Relaxed surfaces of Na3Ca2Th3F18 (I-43m)

Miller indices refer to the conventional cell with roughly a = 11.2 Å. A slab's termination, or an adsorbate's site, needn't be the most stable one. Unless it was free, the lattice is the bulk crystal's, which may come from another functional.

A (110) slab (8 Ca, 72 F, 12 Na and 12 Th atoms), relaxed in r2SCAN+rVV10 with the first 42 atoms held:
104
Lattice="9.7809 0 0 -3.2603 9.2215 0 0 0 32.0757" pbc="T T F"
F 5.962 5.365 13.351
F 3.071 7.409 13.351
F 0.637 0.901 13.798
F 5.547 1.115 13.761
F 3.071 2.081 13.815
F 0.938 3.589 13.815
F -0.798 5.602 13.761
Na 8.151 1.153 14.041
Na -1.63 8.069 14.041
Th 5.056 3.341 14.244
Th 1.465 5.881 14.244
F 5.547 7.845 14.214
F 7.315 3.262 14.381
F 0.637 7.984 14.381
F 3.071 4.342 15.121
Ca 1.729 2.445 15.796
F 7.158 0.336 15.942
F 5.547 4.872 15.93
F -2.069 6.861 15.942
F 2.744 6.854 15.93
Na 4.89 0 16.038
Na -1.63 4.611 16.038
F 2.287 0.261 16.145
F -0.516 2.243 16.145
F 4.452 2.25 16.134
F 0.637 4.947 16.134
Ca 4.989 7.056 16.28
F 6.331 8.953 16.955
F 7.158 3.373 17.695
F 0.794 7.873 17.695
Th 7.985 1.27 17.832
Th -1.465 7.952 17.832
F 2.287 3.234 17.862
Na 4.89 3.458 18.034
Na 1.63 5.763 18.034
F 5.723 0.991 18.314
F 3.898 5.512 18.278
F -0.973 5.726 18.314
F 6.331 6.691 18.26
F 4.198 8.199 18.26
F 2.702 0.754 18.725
F -0.19 2.798 18.725
F 4.793 1.985 7.864
F 0.291 5.754 7.913
F 5.709 4.713 7.968
F 2.691 7.14 8.026
Na 1.745 9.101 8.233
Ca 4.69 6.524 8.596
F 3.359 4.716 9.127
Th 5.212 3.198 9.654
Th 1.307 5.84 9.765
F 0.652 8.097 9.817
F 7.434 3.272 9.867
F 5.635 7.998 9.91
F 5.887 0.946 10.115
Na 8.25 1.224 10.348
F 0.996 3.626 10.3
F 0.677 0.81 10.449
Na -1.522 8.046 10.405
F 5.686 5.438 10.511
F -0.88 5.73 10.48
F 3.233 7.154 10.527
F 3.467 2.043 10.651
Th 1.53 2.11 12.049
F 5.908 3.114 11.973
F 1.015 6.716 11.995
Ca 1.718 8.987 12.01
F 2.713 0.049 12.133
F 7.564 0.051 12.084
F -0.788 2.587 12.079
Ca 7.851 4.553 12.083
Th 5.006 7.102 12.126
F -2.517 7.172 12.111
Th 1.746 2.491 19.95
F 5.973 4.659 19.943
F 4.004 2.561 19.964
F 1.043 4.662 19.992
Th 4.79 6.721 20.027
F 2.473 7.198 19.997
Ca 1.33 9.164 19.993
F 7.536 2.105 20.081
Ca -1.542 4.376 20.066
F -0.613 7.725 20.103
F 6.727 6.654 21.424
F -0.027 2.543 21.549
F 2.426 0.827 21.565
F 5.641 1.119 21.596
F 3.937 5.421 21.627
Na 4.998 3.436 21.671
Na 1.73 5.835 21.728
F 4.256 8.237 21.775
F -0.634 5.557 21.961
F 2.375 3.387 22.166
F 0.913 7.882 22.209
Th 7.828 1.229 22.311
F 7.173 3.486 22.259
Th -1.309 7.809 22.421
F 0.099 0.105 22.948
Ca 1.43 1.913 23.48
Na -1.515 4.49 23.842
F -0.569 2.529 24.049
F 2.449 0.102 24.107
F 6.812 1.143 24.163
F -1.728 6.595 24.212

A (211) slab (12 Ca, 108 F, 18 Na and 18 Th atoms), relaxed in r2SCAN+rVV10 with the first 52 atoms held:
156
Lattice="9.7809 0 0 0 15.9721 0 0 0 28.7093" pbc="T T F"
F 6.331 3.076 12.432
Ca 1.729 7.986 12.421
F 6.331 12.896 12.432
Ca 1.334 0 12.7
Na 1.63 3.993 12.7
Na 1.63 11.979 12.7
F 4.452 7.986 12.811
F 9.265 7.986 12.824
F 8.808 3.885 12.961
F 3.898 4.089 13.036
F 3.898 11.883 13.036
F 8.808 12.087 12.961
F 9.222 1.306 13.454
F 9.222 14.666 13.454
F 7.158 6.233 13.601
F 7.158 9.739 13.601
F 2.463 1.717 13.691
F 2.463 14.255 13.691
F 2.287 6.269 13.815
F 2.287 9.703 13.815
Na 4.89 5.99 13.853
Na 4.89 9.983 13.853
Th 4.725 2.199 13.97
Th 4.725 13.773 13.97
F 4.198 0 14.744
F 9.591 6.216 14.781
Th 7.985 7.986 14.771
F 9.591 9.757 14.781
F 1.191 3.897 14.95
F 6.004 3.885 14.943
F 1.191 12.075 14.95
F 6.004 12.087 14.943
Ca 8.249 4.235 15.145
Ca 8.249 11.737 15.145
Th 8.316 0 15.24
F 5.723 7.986 15.328
F 0.794 0 15.397
F 6.331 1.306 15.498
F 6.331 14.666 15.498
F 2.702 7.986 15.803
F 8.808 2.169 15.934
F 8.808 13.803 15.934
F 4.054 5.65 15.962
Th 1.796 5.787 16.041
Th 1.796 10.185 16.041
F 4.054 10.322 15.962
F 3.898 2.336 16.073
F 3.898 13.636 16.073
Na 1.63 1.997 16.158
Na 1.63 13.976 16.158
F 7.459 6.216 16.288
F 7.459 9.757 16.288
F 5.947 0 8.026
F 1.144 3.899 7.998
F 1.144 12.074 7.998
F 0.519 0 8.11
F 9.415 6.256 8.213
F 9.415 9.716 8.213
Na 8.458 4.213 8.414
Na 8.458 11.759 8.414
Ca 8.181 0 8.571
F 1.955 7.986 8.67
F 3.896 5.461 8.911
F 3.896 10.511 8.911
Na 1.496 1.804 9.131
F 4.013 2.032 9.117
F 8.832 2.101 9.064
F 4.013 13.94 9.117
F 8.832 13.871 9.064
Na 1.496 14.168 9.131
F 6.583 6.715 9.237
F 6.583 9.257 9.237
Th 1.646 5.621 9.294
Ca 8.463 7.986 9.336
Th 1.646 10.351 9.294
Th 4.691 0 9.985
F 6.598 1.372 10.129
F 6.598 14.6 10.129
F 7.073 3.97 10.17
F 7.073 12.002 10.17
F 2.44 0 10.395
F 9.642 4.26 10.424
F 9.642 11.712 10.424
Ca 4.787 3.844 10.577
F 2.514 4.014 10.645
Th 5.114 7.986 10.594
F 2.514 11.958 10.645
Ca 4.787 12.128 10.577
F 8.841 0 10.835
F 0.268 6.726 10.75
F 0.268 9.246 10.75
F 2.931 6.721 10.957
F 2.931 9.251 10.957
F 0.821 1.934 11.391
Th 8.349 2.311 11.386
F 5.426 5.871 11.448
F 7.244 7.986 11.365
F 5.426 10.102 11.448
Th 8.349 13.661 11.386
F 0.821 14.038 11.391
Na 7.926 5.753 11.611
Na 7.926 10.219 11.611
F 4.259 1.696 11.662
F 4.259 14.276 11.662
Ca 4.935 0 17.016
Na 4.959 3.974 17.14
F 9.589 4.939 17.086
F 9.589 11.033 17.086
Na 4.959 11.998 17.14
F 2.663 0 17.235
Ca 4.678 7.986 17.281
F 7.906 0 17.464
F 7.167 3.825 17.596
F 2.351 4.184 17.572
F 2.351 11.789 17.572
F 7.167 12.147 17.596
F 2.781 6.717 18.074
F 2.781 9.255 18.074
F 5.491 6.02 18.242
F 5.491 9.952 18.242
F 5.745 1.618 18.437
F 0.747 1.895 18.41
F 0.747 14.077 18.41
F 5.745 14.354 18.437
F 7.185 7.986 18.581
Na 8.202 1.895 18.738
Th 7.859 5.688 18.654
Th 7.859 10.284 18.654
Na 8.202 14.077 18.738
F 3.278 2.079 18.798
F 3.278 13.893 18.798
Th 1.744 0 19.322
Ca 1.67 3.664 19.641
F 9.222 4.038 19.582
Th 1.564 7.986 19.636
F 9.222 11.934 19.582
Ca 1.67 12.308 19.641
F 9.432 0 19.967
F 9.423 6.72 20.004
F 9.423 9.252 20.004
F 3.824 7.986 20.234
Na 4.513 5.91 20.313
Na 4.513 10.062 20.313
F 2.051 5.86 20.405
F 2.051 10.112 20.405
Th 4.818 1.827 20.488
F 6.664 5.288 20.458
F 6.664 10.684 20.458
Th 4.818 14.145 20.488
F 6.952 2.03 20.741
F 3.816 3.869 20.651
F 3.816 12.103 20.651
F 6.952 13.943 20.741
F 2.272 1.633 20.996
F 2.272 14.339 20.996
F 4.942 0 21.952

A (100) slab (8 Ca, 72 F, 12 Na and 12 Th atoms), relaxed in r2SCAN+rVV10 with the first 36 atoms held:
104
Lattice="11.294 0 0 0 11.294 0 0 0 27.3436" pbc="T T F"
F 9.119 2.175 12.024
F 2.175 9.119 12.024
Th 3.11 0 12.353
Th 8.184 0 12.353
Na 5.647 2.824 12.353
Th 0 3.11 12.353
Na 2.824 5.647 12.353
Na 8.471 5.647 12.353
Th 0 8.184 12.353
Na 5.647 8.471 12.353
F 2.175 2.175 12.682
F 9.119 9.119 12.682
F 6.887 4.407 13.457
F 4.407 6.887 13.457
F 4.543 1.24 13.593
F 1.24 4.543 13.593
F 10.054 6.751 13.593
F 6.751 10.054 13.593
F 7.333 1.534 13.887
F 9.76 3.961 13.887
F 1.534 7.333 13.887
F 3.961 9.76 13.887
F 4.113 4.113 14.039
F 7.181 7.181 14.039
F 2.175 0.329 14.528
F 0.329 2.175 14.528
F 10.965 9.119 14.528
F 9.119 10.965 14.528
Th 5.647 5.647 14.89
Ca 2.653 2.653 15.006
Ca 8.641 8.641 15.006
Na 5.647 0 15.177
Na 0 5.647 15.177
Ca 8.3 2.994 15.348
Ca 2.994 8.3 15.348
Th 0 0 15.463
F 9.797 1.497 8.116
F 1.497 9.797 8.116
F 1.626 1.626 8.477
F 9.669 9.669 8.477
F 5.312 3.495 8.738
F 3.495 5.312 8.738
F 7.799 5.982 8.738
F 5.982 7.799 8.738
Th 0 0 9.022
Ca 3.146 3.146 9.481
Ca 8.148 8.148 9.481
Th 5.647 5.647 9.617
Na 5.647 0 9.696
Na 0 5.647 9.696
Ca 8.664 2.63 9.848
Ca 2.63 8.664 9.848
F 9.256 0.209 10.288
F 11.085 2.038 10.288
F 0.209 9.256 10.288
F 2.038 11.085 10.288
F 7.15 4.144 10.644
F 4.144 7.15 10.644
F 4.094 1.474 10.773
F 1.474 4.094 10.773
F 9.82 7.2 10.773
F 7.2 9.82 10.773
F 6.931 1.356 10.873
F 9.938 4.363 10.873
F 1.356 6.931 10.873
F 4.363 9.938 10.873
F 4.385 4.385 11.163
F 6.909 6.909 11.163
F 5.93 3.616 16.051
F 7.678 5.364 16.051
F 3.616 5.93 16.051
F 5.364 7.678 16.051
F 9.755 1.539 16.444
F 1.539 9.755 16.444
F 4.083 1.727 16.528
F 1.727 4.083 16.528
F 9.567 7.211 16.528
F 7.211 9.567 16.528
F 6.939 1.286 16.578
F 10.008 4.355 16.578
F 1.286 6.939 16.578
F 4.355 10.008 16.578
F 1.205 1.205 17.013
F 10.089 10.089 17.013
Na 8.376 0.043 17.846
Na 11.251 2.918 17.846
Na 0.043 8.376 17.846
Na 2.918 11.251 17.846
Th 5.696 2.443 18.139
Th 8.851 5.598 18.139
Th 2.443 5.696 18.139
Th 5.598 8.851 18.139
F 4.003 4.003 18.563
F 6.814 4.48 18.594
F 4.48 6.814 18.594
F 7.291 7.291 18.563
F 4.394 1.046 19.157
F 7.457 1.708 19.155
F 9.586 3.837 19.155
F 1.046 4.394 19.157
F 10.248 6.9 19.157
F 1.708 7.457 19.155
F 3.837 9.586 19.155
F 6.9 10.248 19.157

A (310) slab (12 Ca, 108 F, 18 Na and 18 Th atoms), relaxed in r2SCAN+rVV10 with the first 55 atoms held:
156
Lattice="11.294 0 0 -5.647 17.8574 0 0 0 26.3063" pbc="T T F"
F -1.686 15.256 11.126
F 0.329 9.894 11.381
F 3.472 13.91 11.353
F 4.407 0.26 11.627
F 10.054 0.346 11.799
Th 0 4.192 11.774
F 9.119 5.183 11.758
F 7.333 9.083 11.787
Na 5.647 4.464 11.864
Na 0 13.393 11.864
F 5.318 15.662 11.937
F -4.113 17.559 11.893
F 4.543 8.711 11.973
Th 5.647 13.302 12.136
F 1.534 17.655 12.086
F 6.887 2.613 12.411
F 2.175 4.975 12.381
F 1.24 2.441 12.497
F 4.113 11.578 12.459
Ca 2.994 15.964 12.541
F -1.534 11.386 12.555
Th 3.11 7.143 12.757
Th 8.184 7.143 12.757
F 9.76 2.9 12.959
F 1.24 11.845 13.018
Ca -2.653 16.18 12.973
F 4.113 2.708 13.056
F 2.175 9.311 13.133
F 6.887 11.673 13.104
Th 5.647 0.984 13.378
F -4.113 14.488 13.429
F 4.543 5.575 13.541
F 1.534 14.584 13.621
F -0.329 16.482 13.577
Na 0 0.893 13.65
F 7.333 5.203 13.727
Na 5.647 9.822 13.65
Th 0 10.094 13.741
F -1.24 13.94 13.716
F -2.175 9.103 13.757
F 4.407 14.025 13.888
F 0.329 4.391 14.133
F 3.472 0.376 14.161
F 6.751 7.927 14.325
F 7.822 1 14.369
Ca 2.653 3.788 14.435
F 3.961 16.887 14.389
Na -2.824 12.5 14.543
Na 2.824 12.5 14.543
Ca 8.3 3.355 14.651
F 2.175 6.143 14.717
F 3.961 8.113 14.697
F -4.543 17.073 14.761
F 9.119 6.767 14.925
F 5.976 2.752 14.953
F 6.331 3.173 6.342
F 3.917 4.527 7.525
F 4.078 12.726 7.563
F -4.279 13.586 7.736
F 1.355 13.679 7.738
F -1.32 7.466 8.092
Th 6.084 4.148 8.197
F 8.081 5.191 8.262
F 1.729 7.042 8.327
F 5.806 6.487 8.362
F -1.159 15.679 8.44
Na 0.169 2.434 8.512
Th 5.816 11.619 8.505
Na 0.44 11.7 8.51
F 4.808 15.593 8.524
F 10.127 0.688 8.721
F 6.801 9.357 8.809
F 1.412 9.819 8.821
Ca 7.899 7.325 8.906
F -3.145 11.796 8.902
Th 2.987 14.206 9.128
Ca 2.743 5.276 9.249
Th -2.509 14.179 9.216
F -1.288 9.946 9.324
F 4.212 10.273 9.337
F 1.449 0.827 9.376
F 7.028 2.598 9.436
Th 0.183 8.166 9.645
F -3.983 15.781 9.712
F 4.613 3.854 9.945
Na 5.096 8.149 9.919
F 2.106 12.234 9.911
F -0.906 12.782 9.868
F 1.592 3.523 9.968
F 0.472 5.822 10.128
Th 5.543 17.243 10.141
F 10.237 2.998 10.208
F 3.255 16.359 10.277
F 1.178 14.843 10.405
Na -0.023 16.661 10.421
F -2.001 7.79 10.65
F 2.305 8.196 10.719
F 6.263 11.285 10.673
F 4.012 6.283 10.763
F 6.862 6.521 10.87
Ca -2.79 10.729 10.921
Na 2.747 1.677 11.112
Na 8.495 1.875 11.107
F -3.423 13.265 11.092
Ca 2.692 10.487 11.162
F -2.369 15.765 15.138
Na 5.712 15.181 15.22
F 10.086 1.774 15.306
F 4.377 10.946 15.262
F -1.281 11.09 15.319
F 0.836 12.825 15.42
Th -0.013 14.887 15.435
F 1.472 10.208 15.488
F 1.886 1.974 15.565
F -0.543 8.614 15.723
Th -0.058 6.275 15.751
F 9.739 4.462 16.012
F 7.154 11.016 16.104
F 1.972 16.043 16.054
Na 5.923 7.659 16.328
F -1.643 13.57 16.342
F 3.921 3.927 16.389
F 3.641 13.384 16.353
Th -3 17.683 16.37
F 6.573 13.537 16.483
Th 9.25 0.018 16.555
Ca 3.119 8.984 16.614
F 1.213 4.565 16.677
Ca -2.467 9.701 16.716
F -0.761 16.751 16.735
F 7.151 3.847 16.831
Na 0.046 2.702 16.879
F 7.078 0.942 17.035
F 1.521 7.409 16.967
F 4.626 15.873 16.958
F 0.457 0.308 17.104
Th 5.39 2.388 17.135
Na 0.382 11.756 17.234
F 7.863 7.849 17.271
Th 5.107 11.837 17.275
F 4.172 7.209 17.432
F 5.23 9.597 17.434
Na 8.31 5.682 17.483
Na 2.899 5.603 17.584
F 0.748 14.177 17.626
F -0.929 6.396 17.744
F 2.95 10.968 17.726
F -3.24 15.814 17.729
F 9.58 1.733 17.884
Ca 2.891 14.754 17.948
F 3.578 1.282 18.039
F -1.783 11.434 18.012
Ca -3.017 13.465 17.967
F 2.84 16.903 18.478
F 6.774 12.118 18.816
F 4.217 13.253 18.885
